Relaxed point defects in Bi4Ti3O12 (Cc)

Each is one defect in a periodic cell, named by the atoms that it adds and removes. Nearby atoms may have rearranged, and its site needn't be the most stable one. Unless it was free, the lattice is the bulk crystal's, which may come from another functional.

One interstitial O atom (Bi32O97Ti24, charge -3, atomic moments summing to 0.9 μB), loosely relaxed in r2SCAN:
153
Lattice="0.0104 0 -10.9134 0.0052 -10.7933 -5.4567 -16.5912 2.6983 0.0072" pbc="T T T"
O -12.456 -7.971 -15.256
O -10.117 -8.016 -15.268
O -15.309 -8.115 -15.136
O -4.887 -9.031 -14.275
O -0.955 -9.766 -14.102
Ti -6.804 -9.426 -13.978
Ti -2.715 -9.418 -14.039
O -13.016 -4.067 -13.913
Bi -4.752 -6.698 -13.782
Bi -14.062 -6.689 -13.719
Bi -9.167 -6.652 -13.694
Bi -0.033 -6.641 -13.669
O -2.772 -7.807 -13.055
O -7.126 -7.87 -13.02
O -10.834 -5.425 -12.653
O -10.709 -8.077 -12.647
O -6.572 -5.222 -12.636
O -3.295 -5.229 -12.627
O -10.726 -2.71 -12.593
O -15.299 -8.076 -12.433
O -15.358 -5.345 -12.398
O -15.284 -2.677 -12.434
O -4.904 -1.781 -11.559
O -4.915 -7.156 -11.543
O -8.76 -1.1 -11.476
O -0.973 -6.405 -11.4
O -13.001 -6.826 -11.28
Ti -2.72 -6.772 -11.315
O -8.76 -6.427 -11.344
Ti -6.865 -1.406 -11.286
Ti -2.705 -1.381 -11.324
O -0.949 -1.022 -11.348
Ti -11.257 -6.764 -11.23
Ti -6.884 -6.79 -11.239
O -13.007 -1.395 -11.239
Ti -11.26 -1.328 -11.213
Bi -4.774 -4.074 -11.067
Bi -4.778 -9.46 -11.033
Bi -14.115 -4.076 -10.993
Bi -9.254 -4.127 -10.956
Bi -9.061 1.308 -10.975
Bi -0.024 -9.521 -10.903
Bi -0.027 -4.11 -10.93
Bi -14.04 1.323 -10.861
O -7.045 -8.391 -10.315
O -2.77 -8.372 -10.31
O -7.063 -2.997 -10.339
O -2.773 -2.988 -10.33
O -10.898 0.188 -10.033
O -10.725 -8.085 -9.858
O -6.463 -5.595 -9.885
O -3.274 -5.571 -9.899
O -10.899 -5.331 -9.932
O -10.733 -2.671 -9.854
O -6.435 -0.205 -9.929
O -3.281 -0.177 -9.905
O -15.309 -8.134 -9.72
O -15.343 -5.4 -9.694
O -15.325 -2.737 -9.743
O -15.354 -0.023 -9.655
O -4.909 -9.052 -8.794
O -4.89 -3.63 -8.828
O -8.623 0.858 -8.8
O -8.719 -4.405 -8.744
O -0.961 -4.349 -8.652
O -0.957 -9.763 -8.632
Ti -2.712 -9.43 -8.579
Ti -2.72 -4.02 -8.585
Ti -11.389 1.492 -8.636
Ti -6.894 -9.409 -8.545
Ti -11.304 -4.032 -8.477
Ti -6.836 -4.012 -8.544
O -13.05 -4.108 -8.445
Bi -4.743 -6.729 -8.336
Bi -9.236 -1.263 -8.251
Bi -4.75 -1.322 -8.335
O -13.106 0.972 -8.31
Bi -14.028 -6.634 -8.202
Bi -9.286 -6.639 -8.2
Bi -0.037 -6.617 -8.24
Bi -0.072 -1.259 -8.169
Bi -14.027 -1.189 -8.195
O -7.089 -7.837 -7.582
O -2.765 -7.82 -7.584
O -7.052 -2.42 -7.614
O -2.76 -2.414 -7.592
O -10.776 -0.003 -7.253
O -10.784 -5.38 -7.193
O -6.433 -5.203 -7.177
O -3.268 -5.228 -7.174
O -6.446 0.176 -7.156
O -3.275 0.173 -7.173
O -10.787 -2.686 -7.146
O -10.818 -8.093 -7.044
O -15.375 -5.342 -6.995
O -15.33 -2.666 -6.966
O -15.259 -8.054 -6.95
O -15.364 0.025 -6.922
O -4.895 -7.157 -6.081
O -13.082 -6.33 -6.116
O -4.886 -1.769 -6.08
O -8.669 -6.329 -6.042
O -8.738 -1.028 -6.014
O -0.968 -6.42 -5.877
O -13.036 -1.263 -5.898
O -0.97 -1.025 -5.923
Ti -6.827 -6.764 -5.822
Ti -2.716 -6.775 -5.85
Ti -6.854 -1.405 -5.814
Ti -2.727 -1.374 -5.845
Ti -11.288 -1.318 -5.809
Bi -4.759 -9.489 -5.619
Ti -11.434 -6.898 -5.57
Bi -14.075 -4.148 -5.597
Bi -9.355 -4.149 -5.578
Bi -4.772 -4.062 -5.589
Bi -9.305 1.267 -5.567
Bi -0.052 -9.547 -5.479
Bi -0.019 -4.163 -5.468
Bi -14.076 1.33 -5.537
O -7.071 -8.354 -4.853
O -2.766 -8.391 -4.866
O -7.031 -2.996 -4.898
O -2.766 -2.986 -4.851
O -10.889 -5.386 -4.476
O -10.898 0.087 -4.537
O -6.49 -5.589 -4.429
O -3.283 -5.579 -4.427
O -10.83 -2.675 -4.436
O -6.495 -0.213 -4.435
O -3.271 -0.173 -4.439
O -15.316 -5.427 -4.265
O -15.288 -2.705 -4.216
O -15.306 -0.021 -4.225
O -8.788 -4.29 -3.328
O -4.916 -3.643 -3.34
O -8.767 0.991 -3.297
O -0.969 -4.386 -3.146
Ti -6.906 -4.012 -3.109
Ti -2.718 -4.017 -3.124
O -13.022 1.39 -3.063
Ti -11.285 -4.025 -3.012
Ti -11.286 1.38 -3.011
Bi -4.796 -1.339 -2.879
Bi -14.089 -1.297 -2.781
Bi -9.26 -1.297 -2.796
Bi -16.567 1.439 -2.743
O -7.063 -2.411 -2.17
O -2.765 -2.416 -2.133
O -10.893 -0.095 -1.835
O -6.521 0.184 -1.706
O -3.278 0.165 -1.705
O -15.338 -0.004 -1.517

One interstitial Ti atom (Bi32O96Ti25, charge +4), loosely relaxed in r2SCAN:
153
Lattice="0.0104 0 -10.9134 0.0052 -10.7933 -5.4567 -16.5912 2.6983 0.0072" pbc="T T T"
O -7.131 -8.331 -15.707
O -15.181 -8.077 -15.318
O -10.567 -7.991 -15.323
O -1.083 -9.819 -14.193
O -4.908 -9.042 -14.248
Ti -6.894 -9.437 -13.976
Ti -2.919 -9.435 -13.897
Bi -4.823 -6.683 -13.761
Bi -9.139 -6.707 -13.721
Bi 0.013 -6.671 -13.587
Bi -13.903 -6.781 -13.456
O -7.132 -7.86 -12.992
O -2.817 -7.817 -13.023
O -11.005 -5.574 -12.882
O -10.599 -8.171 -12.602
O -6.532 -5.215 -12.605
O -3.336 -5.235 -12.6
O -10.614 -2.766 -12.577
O -15.273 -8.103 -12.441
O -15.228 -5.383 -12.4
O -15.272 -2.679 -12.375
O -4.957 -7.142 -11.504
O -8.811 -6.377 -11.488
O -4.901 -1.75 -11.518
O -8.788 -1 -11.461
O -0.964 -6.434 -11.429
Ti -2.745 -6.764 -11.29
Ti -2.841 -1.483 -11.282
Ti -6.886 -1.369 -11.252
O -1.037 -0.972 -11.326
O -12.943 -6.947 -11.229
Ti -6.901 -6.771 -11.247
Ti -11.162 -6.729 -11.249
O -12.989 -1.456 -11.221
Ti -11.221 -1.329 -11.237
Bi -4.809 -9.456 -10.995
Bi -4.833 -4.132 -11.014
Bi -9.147 -4.033 -10.984
Bi -0.023 -9.491 -10.914
Bi -13.999 -4.001 -10.924
Bi -13.979 1.082 -10.852
Bi -0.072 -4.19 -10.83
O -2.808 -8.376 -10.31
O -7.138 -8.319 -10.251
O -2.77 -3.02 -10.273
O -7.093 -2.935 -10.27
O -10.948 -5.208 -10.142
O -10.964 0.206 -10.142
O -10.568 -7.983 -9.878
O -6.555 -5.554 -9.881
O -3.301 -5.584 -9.872
O -10.616 -2.587 -9.876
O -6.527 -0.174 -9.874
O -3.291 -0.171 -9.913
O -15.259 -8.122 -9.767
O -15.229 -5.447 -9.719
O -15.281 -2.753 -9.642
O -15.308 -0.072 -9.601
O -4.955 -9.029 -8.765
O -4.936 -3.676 -8.75
O -8.785 0.973 -8.751
O -8.809 -4.348 -8.749
O -0.93 -9.713 -8.643
Ti -2.702 -9.417 -8.59
Bi -13.853 -6.848 -8.617
O -0.962 -4.453 -8.613
O -12.944 -3.778 -8.614
Ti -6.911 -9.42 -8.502
Ti -2.708 -4.054 -8.538
Ti -11.211 -4.017 -8.525
Ti -6.901 -4.042 -8.503
Ti -11.206 1.356 -8.514
O -12.953 1.519 -8.507
Bi -4.764 -6.76 -8.306
Bi -9.165 -6.704 -8.291
Bi -4.826 -1.413 -8.292
Bi -9.157 -1.326 -8.282
Bi -14.055 -1.386 -8.208
Bi -16.491 -4.09 -8.056
Bi -0.039 -1.305 -8.117
O -2.803 -7.803 -7.577
O -7.078 -2.432 -7.556
O -2.776 -2.432 -7.559
O -7.167 -7.863 -7.52
O -10.98 -5.579 -7.423
O -10.945 -0.182 -7.408
O -10.605 -8.175 -7.156
O -15.062 -8.046 -7.07
O -6.634 -5.221 -7.122
O -3.281 -5.236 -7.115
O -10.632 -2.783 -7.126
O -6.537 0.179 -7.139
O -3.316 0.16 -7.102
O -14.991 -5.43 -7.006
O -15.246 -2.696 -6.894
O -15.345 -0.029 -6.898
O -4.979 -7.15 -6.046
O -8.88 -6.415 -6.003
O -4.93 -1.767 -6.041
O -8.798 -1.014 -6.032
O -0.963 -1.022 -5.955
Ti -2.735 -6.687 -5.871
O -0.961 -6.501 -5.877
Ti -6.902 -6.768 -5.785
Ti -11.031 -6.707 -5.775
Ti -2.723 -1.397 -5.816
Ti -11.167 -1.321 -5.789
Ti -6.899 -1.35 -5.792
O -12.878 -6.946 -5.717
O -12.95 -1.512 -5.728
Bi -4.834 -9.492 -5.619
Ti -14.679 -6.691 -5.646
Bi -4.8 -4.051 -5.565
Bi -9.149 1.343 -5.557
Bi -9.132 -4.02 -5.549
Bi -14.044 1.214 -5.505
Bi -1.035 -9.635 -5.412
Bi -0.021 -4.127 -5.399
Bi -13.762 -3.72 -5.375
O -2.812 -8.435 -4.904
O -2.78 -2.999 -4.82
O -7.127 -2.93 -4.813
O -10.951 -5.185 -4.694
O -10.931 0.2 -4.695
O -6.592 -5.565 -4.406
O -3.302 -5.584 -4.406
O -10.569 -2.582 -4.427
O -6.546 -0.166 -4.416
O -3.284 -0.179 -4.403
O -14.981 -5.438 -4.308
O -15.233 -2.675 -4.18
O -15.326 -0.006 -4.164
O -8.829 -4.358 -3.278
O -4.956 -3.627 -3.34
O -8.812 0.998 -3.298
O -12.894 -3.674 -3.161
O -12.936 1.577 -3.213
O -0.967 -4.457 -3.121
Ti -2.715 -4.061 -3.094
Ti -6.913 -4.007 -3.061
Ti -11.192 1.364 -3.076
Ti -11.156 -3.998 -3.044
Bi -4.756 -1.347 -2.881
Bi -9.159 -1.295 -2.799
Bi -14.052 -1.313 -2.69
Bi -16.536 1.475 -2.65
O -7.12 -2.449 -2.077
O -2.794 -2.426 -2.114
O -10.983 -0.176 -1.955
O -6.568 0.175 -1.682
O -3.228 0.236 -1.66
O -15.327 0.03 -1.414
Bi -9.154 1.323 -0.088

One interstitial Ti atom (Bi32O96Ti25, charge +3, atomic moments summing to 0.9 μB), loosely relaxed in r2SCAN:
153
Lattice="0.0104 0 -10.9134 0.0052 -10.7933 -5.4567 -16.5912 2.6983 0.0072" pbc="T T T"
O -10.602 -7.995 -15.323
O -15.098 -8.094 -15.195
O -1.083 -9.828 -14.279
O -4.922 -9.049 -14.236
Ti -6.893 -9.436 -13.977
Ti -2.876 -9.428 -13.943
Bi -4.8 -6.697 -13.764
Bi -9.153 -6.718 -13.73
Bi -16.533 -3.981 -13.58
Bi -13.865 -6.786 -13.42
O -7.139 -7.861 -12.997
O -2.806 -7.831 -13.008
O -11.017 -5.581 -12.882
O -10.608 -8.181 -12.598
O -6.546 -5.221 -12.604
O -3.321 -5.242 -12.603
O -10.584 -2.775 -12.584
O -15.262 -8.085 -12.401
O -15.22 -5.395 -12.364
O -15.251 -2.684 -12.376
O -4.958 -7.143 -11.509
O -8.82 -6.39 -11.498
O -4.927 -1.789 -11.532
O -8.79 -0.98 -11.474
O -0.95 -6.44 -11.426
Ti -6.903 -6.77 -11.254
Ti -2.726 -6.765 -11.291
Ti -2.836 -1.478 -11.293
Ti -6.883 -1.372 -11.259
O -1.02 -1.029 -11.334
O -12.932 -6.962 -11.2
Ti -11.155 -6.736 -11.235
O -12.965 -1.496 -11.242
Ti -11.203 -1.337 -11.246
Bi -4.798 -9.459 -11.021
Bi -4.822 -4.132 -11.022
Bi -9.136 -4.042 -10.985
Bi 0.007 -9.484 -10.883
Bi -13.99 -4.009 -10.885
Bi -13.955 1.152 -10.871
Bi -0.04 -4.177 -10.843
O -2.8 -8.377 -10.301
O -7.143 -8.319 -10.259
O -2.791 -3.02 -10.282
O -7.119 -2.926 -10.263
O -10.949 -5.207 -10.142
O -10.965 0.2 -10.147
O -10.561 -7.988 -9.872
O -6.577 -5.558 -9.884
O -3.29 -5.588 -9.873
O -10.601 -2.593 -9.88
O -6.527 -0.173 -9.887
O -3.346 -0.18 -9.93
O -15.252 -8.12 -9.728
O -15.22 -5.446 -9.671
O -15.267 -2.735 -9.641
O -15.295 -0.052 -9.625
O -4.961 -9.025 -8.791
O -4.95 -3.679 -8.764
O -8.793 0.98 -8.758
O -8.817 -4.357 -8.746
O -0.95 -9.729 -8.602
Ti -2.722 -9.426 -8.595
O -0.958 -4.438 -8.617
O -12.934 -3.774 -8.611
Ti -6.906 -9.422 -8.511
Bi -13.863 -6.873 -8.513
Ti -2.707 -4.059 -8.544
Ti -11.201 -4.021 -8.526
Ti -6.903 -4.039 -8.504
Ti -11.202 1.348 -8.512
O -12.948 1.48 -8.48
Bi -4.771 -6.754 -8.305
Bi -9.159 -6.705 -8.266
Bi -4.81 -1.4 -8.3
Bi -9.147 -1.329 -8.286
Bi -14.043 -1.339 -8.217
Bi -16.576 1.448 -8.161
Bi -16.484 -4.05 -8.05
O -2.825 -7.826 -7.554
O -2.792 -2.434 -7.57
O -7.158 -7.866 -7.525
O -7.097 -2.44 -7.549
O -10.99 -5.585 -7.42
O -10.94 -0.194 -7.416
O -10.611 -8.181 -7.155
O -6.643 -5.22 -7.126
O -3.29 -5.232 -7.128
O -10.625 -2.788 -7.131
O -6.555 0.176 -7.145
O -3.307 0.156 -7.133
O -15.09 -8.075 -7.022
O -15.012 -5.392 -6.953
O -15.228 -2.666 -6.899
O -15.319 -0.002 -6.915
O -4.987 -7.121 -6.056
O -8.871 -6.425 -6
O -4.944 -1.759 -6.042
O -8.806 -1.008 -6.036
O -0.96 -1.016 -5.956
Ti -2.744 -6.694 -5.856
O -0.966 -6.471 -5.888
O -12.935 -7.021 -5.788
Ti -6.906 -6.764 -5.783
Ti -11.131 -6.731 -5.785
Ti -6.902 -1.361 -5.793
Ti -2.71 -1.386 -5.839
Ti -11.146 -1.32 -5.792
O -12.936 -1.507 -5.737
Bi -1.041 -9.634 -5.565
Bi -4.832 -9.474 -5.606
Bi -9.146 -4.058 -5.554
Bi -4.79 -4.043 -5.566
Bi -9.137 1.344 -5.555
Ti -14.807 -6.621 -5.543
Bi -14.039 1.232 -5.493
Bi -0.005 -4.111 -5.409
Bi -13.733 -3.688 -5.386
O -7.134 -8.338 -4.802
O -2.864 -8.341 -4.838
O -2.789 -2.986 -4.826
O -7.147 -2.931 -4.809
O -10.997 -5.191 -4.703
O -10.934 0.203 -4.699
O -6.602 -5.571 -4.404
O -3.311 -5.553 -4.408
O -10.565 -2.588 -4.434
O -6.562 -0.16 -4.427
O -3.29 -0.17 -4.426
O -14.921 -5.378 -4.203
O -15.223 -2.663 -4.192
O -15.306 -0.004 -4.168
O -8.844 -4.387 -3.292
O -4.972 -3.648 -3.337
O -8.813 1.002 -3.296
O -12.878 -3.634 -3.156
O -12.933 1.59 -3.188
O -0.961 -4.45 -3.132
Ti -2.711 -4.064 -3.106
Ti -11.149 -4.008 -3.051
Ti -6.911 -4.02 -3.065
Ti -11.185 1.361 -3.074
Bi -4.753 -1.335 -2.888
Bi -9.147 -1.303 -2.805
Bi -14.022 -1.326 -2.679
Bi -16.529 1.441 -2.651
O -7.159 -2.468 -2.074
O -2.805 -2.437 -2.118
O -10.988 -0.183 -1.966
O -6.553 0.165 -1.698
O -3.319 0.172 -1.714
O -15.308 0.018 -1.414
Bi -9.161 1.333 -0.087

One interstitial Bi atom (Bi33O96Ti24, charge +5), relaxed in r2SCAN:
153
Lattice="0.0104 0 -10.9134 0.0052 -10.7933 -5.4567 -16.5912 2.6983 0.0072" pbc="T T T"
O -10.616 -7.99 -15.334
O -15.299 -8.134 -15.123
O -4.969 -9.066 -14.2
O -0.988 -9.888 -14.044
Ti -2.733 -9.47 -13.991
Ti -6.925 -9.441 -13.956
O -12.974 -4.019 -13.987
Bi -14.064 -6.764 -13.678
Bi -4.823 -6.826 -13.731
Bi -9.167 -6.722 -13.749
Bi -0.063 -6.663 -13.595
O -7.089 -7.819 -13.024
O -2.8 -7.835 -13.029
O -10.944 -5.595 -12.862
O -10.629 -8.182 -12.58
O -6.578 -5.207 -12.569
O -10.667 -2.784 -12.596
O -3.31 -5.238 -12.545
O -15.273 -8.061 -12.371
O -15.361 -5.41 -12.385
O -15.286 -2.694 -12.433
O -4.955 -7.162 -11.522
O -8.818 -6.405 -11.486
O -4.994 -1.754 -11.516
O -8.854 -1.015 -11.496
O -0.971 -6.43 -11.409
O -0.982 -1.028 -11.421
Ti -6.936 -6.769 -11.25
Ti -2.727 -6.785 -11.266
Ti -6.937 -1.393 -11.263
Ti -2.757 -1.342 -11.299
O -12.947 -6.909 -11.172
Ti -11.156 -6.721 -11.24
O -12.961 -1.547 -11.162
Ti -11.163 -1.337 -11.226
Bi -4.816 -9.446 -11.037
Bi -14.06 -4.182 -10.998
Bi -9.165 -4.057 -11.016
Bi -4.84 -4.072 -10.999
Bi -0.028 -9.514 -10.916
Bi -0.017 -4.079 -10.918
Bi -14.02 1.406 -10.922
O -2.809 -8.398 -10.292
O -7.18 -8.338 -10.278
O -7.136 -2.952 -10.271
O -2.826 -2.97 -10.322
O -10.934 -5.205 -10.148
O -10.965 0.177 -10.12
O -10.577 -7.997 -9.885
O -6.547 -5.602 -9.852
O -10.59 -2.593 -9.866
O -6.586 -0.164 -9.891
O -3.349 -0.198 -9.868
O -3.297 -5.583 -9.843
O -15.266 -2.739 -9.79
O -15.246 -8.052 -9.662
O -15.219 -0.051 -9.742
O -15.322 -5.406 -9.65
O -5.003 -8.995 -8.813
O -8.824 -4.396 -8.757
O -4.962 -3.657 -8.754
O -0.929 -4.308 -8.669
Ti -2.696 -3.995 -8.651
O -12.946 -3.826 -8.704
Bi -13.814 -1.461 -8.711
O -8.835 1.042 -8.741
O -0.987 -9.841 -8.57
Ti -2.735 -9.49 -8.586
O -12.949 1.629 -8.616
Ti -6.952 -9.422 -8.528
Ti -11.208 -4.04 -8.533
Ti -6.931 -4.026 -8.506
Ti -11.223 1.379 -8.517
Bi -4.852 -6.774 -8.361
Bi -9.168 -6.691 -8.263
Bi -4.805 -1.391 -8.311
Bi -14.054 -6.712 -8.204
Bi -16.564 -4.016 -8.176
Bi -9.207 -1.312 -8.246
Bi -16.582 1.428 -8.121
O -7.117 -7.834 -7.552
O -2.831 -7.834 -7.609
O -2.792 -2.389 -7.581
O -7.165 -2.465 -7.539
O -10.997 -5.575 -7.41
O -11.008 -0.176 -7.391
O -15.038 -2.739 -7.175
O -10.637 -8.169 -7.114
O -6.593 -5.213 -7.123
O -3.095 -5.087 -7.066
O -10.679 -2.778 -7.143
O -14.93 0.098 -7.111
O -6.67 0.175 -7.117
O -3.333 0.169 -7.117
O -15.281 -8.065 -6.935
O -15.323 -5.39 -6.907
O -4.912 -7.128 -6.058
O -5.006 -1.747 -6.065
O -8.815 -6.39 -6.012
O -8.882 -1.068 -5.977
Ti -2.869 -7.026 -5.887
O -1.03 -6.569 -5.932
Ti -2.755 -1.272 -5.886
O -0.98 -1.059 -5.915
Ti -6.921 -6.766 -5.791
Ti -11.222 -6.73 -5.782
Ti -6.938 -1.356 -5.787
Ti -11.218 -1.338 -5.77
O -13.006 -6.774 -5.722
O -13.01 -1.547 -5.718
Bi -4.909 -9.58 -5.554
Bi -1.52 -4.435 -5.577
Bi -4.975 -4.043 -5.573
Bi -15.104 -1.311 -5.645
Bi -9.192 1.327 -5.556
Bi -9.184 -4.044 -5.546
Bi -0.061 -9.547 -5.446
Bi -13.888 -4.434 -5.4
Bi -13.739 1.726 -5.396
O -2.806 -8.478 -4.82
O -7.132 -8.339 -4.823
O -7.091 -2.975 -4.825
O -2.911 -2.933 -4.848
O -10.961 -5.202 -4.687
O -11.006 0.192 -4.68
O -3.176 -5.532 -4.525
O -6.57 -5.585 -4.405
O -10.664 -2.607 -4.408
O -6.617 -0.175 -4.399
O -3.34 -0.162 -4.412
O -15.308 -5.49 -4.177
O -15.107 -2.817 -4.238
O -14.951 0.072 -4.143
O -8.821 -4.392 -3.297
O -1.102 -4.389 -3.312
O -4.939 -3.691 -3.311
O -8.868 1.015 -3.266
O -12.906 1.755 -3.169
Ti -11.23 -4.062 -3.049
Ti -6.934 -4.049 -3.041
Ti -2.889 -4.028 -2.956
Ti -11.178 1.395 -3.041
Bi -4.851 -1.319 -2.852
Bi -9.218 -1.321 -2.825
Bi -0.007 -1.271 -2.684
Bi -13.888 -1.369 -2.482
O -7.164 -2.448 -2.102
O -2.841 -2.403 -2.096
O -11.061 -0.183 -1.956
O -6.573 0.183 -1.69
O -3.387 0.163 -1.694
O -15.229 0.03 -1.478
Bi -9.174 1.351 -0.067

One interstitial Bi atom (Bi33O96Ti24, charge +3), relaxed in r2SCAN:
153
Lattice="0.0104 0 -10.9134 0.0052 -10.7933 -5.4567 -16.5912 2.6983 0.0072" pbc="T T T"
O -10.617 -7.994 -15.31
O -15.244 -8.124 -15.091
O -5.005 -9.027 -14.335
O -0.95 -9.725 -14.119
Ti -2.687 -9.413 -14.08
Ti -6.958 -9.411 -14.02
Bi -4.777 -6.794 -13.775
Bi -9.154 -6.749 -13.719
Bi -14.002 -6.711 -13.648
Bi -16.525 -4.043 -13.636
O -7.139 -7.859 -13.02
O -2.839 -7.816 -13.045
O -10.931 -5.588 -12.866
O -10.624 -8.19 -12.588
O -3.264 -5.262 -12.604
O -6.712 -5.222 -12.572
O -10.542 -2.805 -12.625
O -15.249 -8.115 -12.418
O -15.282 -5.405 -12.401
O -15.194 -2.756 -12.424
O -14.76 -0.172 -12.198
O -4.997 -7.125 -11.553
O -5.055 -1.715 -11.453
O -8.894 -0.975 -11.507
O -12.976 -6.908 -11.364
O -8.854 -6.496 -11.434
O -0.952 -1.106 -11.389
Ti -2.686 -6.728 -11.327
O -0.942 -6.424 -11.329
O -12.838 -1.861 -11.329
Ti -2.703 -1.343 -11.274
Ti -11.23 -6.757 -11.249
Ti -6.924 -6.765 -11.248
Ti -11.14 -1.4 -11.243
Ti -7.002 -1.363 -11.235
Bi -4.867 -9.409 -11.066
Bi -4.73 -4.017 -11.077
Bi -9.176 -4.133 -11.016
Bi -16.534 -6.807 -10.897
Bi -13.971 -4.072 -10.928
Bi -16.426 -1.382 -10.916
Bi -13.773 1.427 -10.703
O -7.098 -8.377 -10.303
O -2.858 -8.338 -10.33
O -2.85 -2.982 -10.319
O -7.268 -2.921 -10.267
O -11.062 0.187 -10.157
O -11.015 -5.217 -10.143
O -10.766 -8.033 -9.856
O -6.606 -5.588 -9.86
O -3.316 -5.547 -9.89
O -10.548 -2.629 -9.862
O -6.677 -0.185 -9.86
O -3.289 -0.128 -9.921
O -15.088 -8.042 -9.745
O -15.206 -2.706 -9.685
O -15.286 -5.398 -9.63
O -15.184 0.016 -9.615
O -5.024 -3.623 -8.854
O -1.086 -9.739 -8.76
O -4.95 -8.998 -8.778
O -8.882 1.038 -8.758
O -8.842 -4.471 -8.742
O -0.934 -4.342 -8.691
Ti -2.852 -9.207 -8.612
Ti -2.691 -4.078 -8.634
Ti -6.943 -4.037 -8.553
Ti -6.933 -9.377 -8.534
Ti -11.203 -4.049 -8.521
O -12.955 -3.84 -8.544
Bi -4.925 -1.31 -8.454
Ti -11.171 1.346 -8.488
O -12.936 1.599 -8.482
Bi -9.248 -6.743 -8.284
Bi -4.868 -6.613 -8.298
Bi -9.164 -1.328 -8.284
Bi -13.953 -6.586 -8.229
Bi -16.563 -3.95 -8.193
Bi -13.937 -1.41 -8.161
Bi -16.474 1.336 -8.227
O -2.788 -2.419 -7.674
O -7.135 -7.804 -7.581
O -2.808 -7.735 -7.553
O -7.189 -2.448 -7.583
O -11.034 -5.6 -7.424
O -10.993 -0.189 -7.404
O -3.322 -5.181 -7.16
O -10.585 -2.797 -7.154
O -6.564 0.181 -7.19
O -3.364 0.186 -7.227
O -10.742 -8.212 -7.116
O -6.544 -5.183 -7.14
O -15.241 -2.686 -6.952
O -15.274 -5.35 -6.948
O -15.188 0.021 -6.938
O -14.986 -7.972 -6.818
O -4.979 -1.769 -6.192
Ti -2.859 -1.359 -6.156
O -8.848 -6.403 -6.079
O -4.992 -7.123 -6.044
O -8.818 -0.977 -6.023
Ti -2.699 -6.677 -5.852
O -0.959 -6.362 -5.899
O -12.935 -1.65 -5.891
Ti -6.936 -6.77 -5.803
Ti -11.231 -6.728 -5.761
Ti -11.21 -1.38 -5.798
Ti -6.924 -1.35 -5.834
O -1.101 -1.006 -5.78
Bi -4.73 -9.384 -5.619
O -12.96 -6.836 -5.601
Bi -9.146 -4.077 -5.566
Bi -4.865 -4.014 -5.569
Bi -13.894 1.391 -5.642
Bi -16.53 -6.861 -5.465
Bi -14.019 -4.111 -5.485
Bi -9.236 1.334 -5.506
Bi -16.449 -1.401 -5.4
O -2.832 -8.333 -4.872
O -7.208 -8.334 -4.845
O -7.097 -2.919 -4.847
O -2.88 -2.855 -4.797
O -10.937 -5.179 -4.697
O -11.023 0.17 -4.668
O -3.43 -0.169 -4.491
O -6.666 -5.57 -4.425
O -3.288 -5.53 -4.418
O -10.616 -2.599 -4.413
O -6.567 -0.172 -4.437
O -14.937 -0.116 -4.3
O -15.302 -5.427 -4.212
O -15.228 -2.768 -4.202
Bi -1.843 -1.176 -3.441
O -8.854 -4.37 -3.318
O -5.034 -3.71 -3.303
O -8.841 1.068 -3.283
O -0.974 -4.191 -3.179
Ti -11.147 -4.076 -3.07
Ti -6.949 -4.087 -3.061
Ti -2.76 -4.144 -3.132
O -12.923 -3.889 -3.044
Ti -11.351 1.347 -3.041
O -13.102 1.522 -3.008
Bi -9.22 -1.299 -2.861
Bi -5.118 -1.373 -2.793
Bi -13.717 -1.644 -2.698
Bi -15.626 1.2 -2.653
O -7.16 -2.423 -2.124
O -3.004 -2.519 -2.043
O -11.063 -0.224 -1.986
O -3.211 0.099 -1.822
O -6.623 0.181 -1.717
Bi -9.248 1.355 -0.113
